Relaxed structures from a DFT study of these cases:
- a Ga dangling bond (backed by three N) with Si in place of the Ga near the interface of SiO2 on the polar faces of Al0.25Ga0.75N
- a Ga dangling bond (backed by three N) near the interface of SiO2 on the polar faces of Al0.25Ga0.75N

They can include metastable forms and reference structures, such as a clean host or a free molecule. Learned potentials proposed many of the starting structures, and made any amorphous part.

A periodic cell (Al20Ga58H5N75O73Si34, charge -2), relaxed in HSE06:
265
Lattice="11.4786 0 0 -0.4415 11.4701 0 0.8757 -0.6175 24.9292" pbc="T T T"
N 2.27 8.845 0.416
N 8.463 7.19 0.483
N 4.589 11.06 0.562
N 9.364 4.162 0.651
N 6.21 4.895 0.713
N 3.266 5.719 0.683
N 0.127 6.449 0.668
N 5.397 7.931 0.66
N 1.841 0.413 0.837
N 7.186 1.905 0.84
N 0.998 3.394 0.816
N 10.722 9.566 0.814
N 7.745 10.322 0.816
N 10.334 1.141 0.904
N 4.097 2.696 0.924
Ga 7.994 5.41 1.237
Ga 1.888 7.032 1.238
Ga 10.263 7.715 1.219
Ga 4.062 9.296 1.198
Ga 6.756 0.088 1.335
Ga 3.707 0.848 1.291
Ga 11.118 4.701 1.31
Ga 7.183 8.516 1.299
Al 1.016 10.064 1.262
Al 0.556 1.657 1.436
Ga 8.97 2.398 1.385
Ga 2.751 3.976 1.397
Al 4.987 6.172 1.353
Al 9.45 10.858 1.408
Ga 5.872 3.172 1.477
N 3.682 0.853 3.247
N 11.123 4.691 3.243
N 7.988 5.447 3.211
N 4.965 6.215 3.244
N 1.93 7.009 3.211
N 10.229 7.717 3.181
N 7.113 8.484 3.23
N 4.064 9.222 3.181
N 1.058 9.98 3.166
N 6.726 0.09 3.269
N 0.583 1.645 3.288
N 8.924 2.409 3.314
N 2.765 3.999 3.318
N 9.396 10.794 3.271
N 5.865 3.207 3.377
Al 5.376 7.984 3.85
Ga 10.732 9.5 3.835
Ga 1.908 0.327 3.855
Ga 10.275 1.126 3.896
Ga 4.077 2.654 3.922
Ga 0.987 3.442 3.916
Ga 9.348 4.21 3.905
Al 6.273 4.971 3.909
Al 3.219 5.746 3.884
Ga 0.122 6.478 3.851
Ga 8.465 7.218 3.874
Al 2.34 8.753 3.853
Ga 7.609 10.276 3.895
Ga 4.525 11.019 3.899
Ga 7.16 1.875 3.954
N 5.359 8.017 5.746
N 1.884 0.335 5.783
N 10.255 1.113 5.812
N 4.06 2.643 5.839
N 0.944 3.45 5.829
N 9.391 4.213 5.837
N 6.27 4.962 5.792
N 3.183 5.748 5.77
N 0.136 6.444 5.806
N 8.463 7.235 5.81
N 2.352 8.726 5.758
N 10.708 9.505 5.767
N 7.558 10.304 5.833
N 4.537 11 5.84
N 7.13 1.835 5.873
Ga 0.555 1.628 6.424
Ga 8.921 2.396 6.438
Ga 2.735 3.949 6.439
Al 11.133 4.691 6.436
Al 1.881 6.971 6.397
Ga 10.245 7.727 6.422
Al 4.085 9.249 6.434
Ga 1.001 10.015 6.409
Ga 9.363 10.785 6.41
Al 6.694 0.08 6.469
Ga 3.649 0.841 6.475
Ga 5.827 3.177 6.498
Ga 8.022 5.451 6.505
Ga 4.954 6.236 6.496
Ga 7.116 8.501 6.477
N 6.674 0.098 8.339
N 0.571 1.597 8.334
N 8.913 2.387 8.341
N 2.761 3.906 8.349
N 11.128 4.661 8.31
N 1.875 6.939 8.282
N 10.204 7.736 8.349
N 4.111 9.214 8.323
N 0.989 10.053 8.344
N 9.35 10.777 8.328
N 3.605 0.885 8.396
N 5.791 3.21 8.434
N 7.977 5.422 8.443
N 7.074 8.468 8.423
N 5 6.223 8.467
Ga 10.252 1.108 8.941
Ga 0.072 6.456 8.918
Ga 2.327 8.735 8.884
Al 1.873 0.367 8.966
Ga 7.14 1.887 9.003
Al 4.033 2.655 9.021
Ga 1.002 3.386 9.012
Ga 9.366 4.155 9.018
Ga 10.667 9.517 8.974
Ga 7.563 10.286 8.979
Al 6.259 4.933 9.14
Ga 3.217 5.652 9.053
Ga 8.444 7.218 9.084
Al 5.356 7.992 9.129
Ga 4.463 11.04 9.094
N 1.715 0.321 10.778
N 10.213 1.139 10.837
N 3.971 2.865 10.823
N 11.585 6.48 10.831
N 2.27 8.685 10.83
N 7.186 1.899 10.921
N 9.413 4.097 10.932
N 10.651 9.514 10.947
N 7.611 10.289 10.884
N 1.059 3.33 10.959
N 3.12 5.652 11.035
N 8.472 7.216 11.014
N 4.483 10.927 10.993
N 6.3 4.937 11.085
N 5.303 8.004 11.079
Al 1.826 6.936 11.212
Ga 0.978 10.042 11.211
Ga 6.649 0.104 11.498
Al 0.512 1.524 11.478
Al 8.935 2.357 11.535
Ga 5.741 3.087 11.543
Ga 11.209 4.654 11.502
Ga 9.346 10.84 11.455
Ga 7.148 8.531 11.636
Ga 8.131 5.396 11.682
Ga 10.253 7.716 11.686
Al 3.926 9.268 11.66
Si 2.767 3.784 11.773
Ga 4.923 6.179 11.796
Ga 3.499 0.88 12.296
O 11.664 0.992 13.104
O 9.252 2.152 13.235
O 5.482 2.262 13.153
O 11.401 5.178 13.228
H 10.495 7.859 13.198
O 3.073 9.142 13.231
O 6.906 -0.097 13.264
O 8.726 5.316 13.405
O 7.529 8.911 13.398
O 5.014 6.238 13.641
O 9.069 11.056 13.677
Si 10.273 1.106 13.897
Si 7.5 10.405 13.976
Si 10.127 5.266 14.189
Si 5.42 2.417 14.728
Si 3.222 9.199 14.839
O 6.493 3.609 15.028
Si 4.353 6.332 15.099
O 4.329 10.333 15.071
O 3.899 2.742 15.191
O 10.274 4.027 15.226
O 3.128 5.254 15.213
O 10.189 6.562 15.21
O 10.682 1.479 15.425
O 3.685 7.768 15.371
O 6.989 10.469 15.524
O 5.877 1.163 15.647
O 1.288 3.229 15.64
Si 2.815 3.77 15.774
O 1.893 9.499 15.767
Si 11.199 2.943 15.949
Si 5.503 11.046 15.891
O 7.969 5.527 16.123
Si 7.328 4.03 16.314
O 5.367 6.239 16.403
Si 9.116 6.665 16.39
O 8.721 8.246 16.597
O 10.96 9.688 16.706
O 8.372 2.911 16.825
Si 1.032 9.401 17.131
O 3.088 3.861 17.359
Si 9.525 9.398 17.413
O 5.162 10.67 17.427
O 6.267 4.116 17.548
O 10.853 3.009 17.554
O 8.633 10.724 17.725
Si 5.816 5.637 17.845
O 9.687 6.249 17.853
O 1.119 7.97 17.946
Si 9.332 2.92 18.131
O 1.529 10.555 18.19
Si 3.237 4.643 18.732
O 7.115 6.249 18.663
O 4.535 5.617 18.821
O 9.938 8.903 18.906
Si 5.532 -0.379 18.968
O 9.15 1.568 18.984
O 1.95 5.594 18.96
Si 8.651 5.763 19.001
Si 8.595 0.062 19.069
O 4.58 0.927 19.138
O 8.879 4.155 19.099
O 7.024 0.079 19.344
Si 1.496 7.105 19.281
Si 1.774 -0.356 19.703
O 3.43 3.45 19.792
O 4.587 9.784 19.821
O 2.159 1.199 19.905
O 2.738 7.864 19.98
Si 3.633 1.88 20.055
Si 10.067 9.834 20.224
O 11.288 10.874 20.151
O 11.743 6.895 20.346
O 9.092 6.462 20.384
O 8.766 10.761 20.362
Si 3.376 9.158 20.704
O 2.246 10.31 20.762
Si 10.354 7.134 21.128
O 10.225 8.728 21.371
O 4.335 1.919 21.506
O 5.768 -0.242 22.097
O 3.668 8.701 22.245
Si 5.227 1.172 22.595
O 10.205 6.499 22.652
O 6.164 8.638 23.141
O 5.346 4.21 23.195
O 1.578 7.312 23.204
O 10.178 1.923 23.348
O 8.767 4.107 23.339
O 11.481 4.255 23.264
O 2.747 4.723 23.305
O 6.418 1.952 23.369
O 7.418 6.272 23.376
O 1.521 0.879 23.476
O 4.685 6.618 23.511
O 8.735 8.346 23.524
Si 2.696 8.396 23.527
Ga 5.996 10.37 23.523
O 8.179 -0.556 23.552
O 1.982 9.871 23.635
O 10.309 10.366 23.617
O 4.097 0.663 23.719
Ga 7.006 3.731 23.705
Ga 1.175 5.577 23.651
Si 8.97 6.769 23.677
Si 10.19 3.465 23.768
Si 4.196 5.089 23.815
Si 6.155 7.238 23.817
Ga 11.256 0.606 23.863
Si 2.688 -0.052 24.014
Si 8.838 9.866 23.984
H 8.021 1.255 24.746
H 1.899 2.754 24.722
H 11.544 9.044 24.724
H 5.071 2.118 24.843
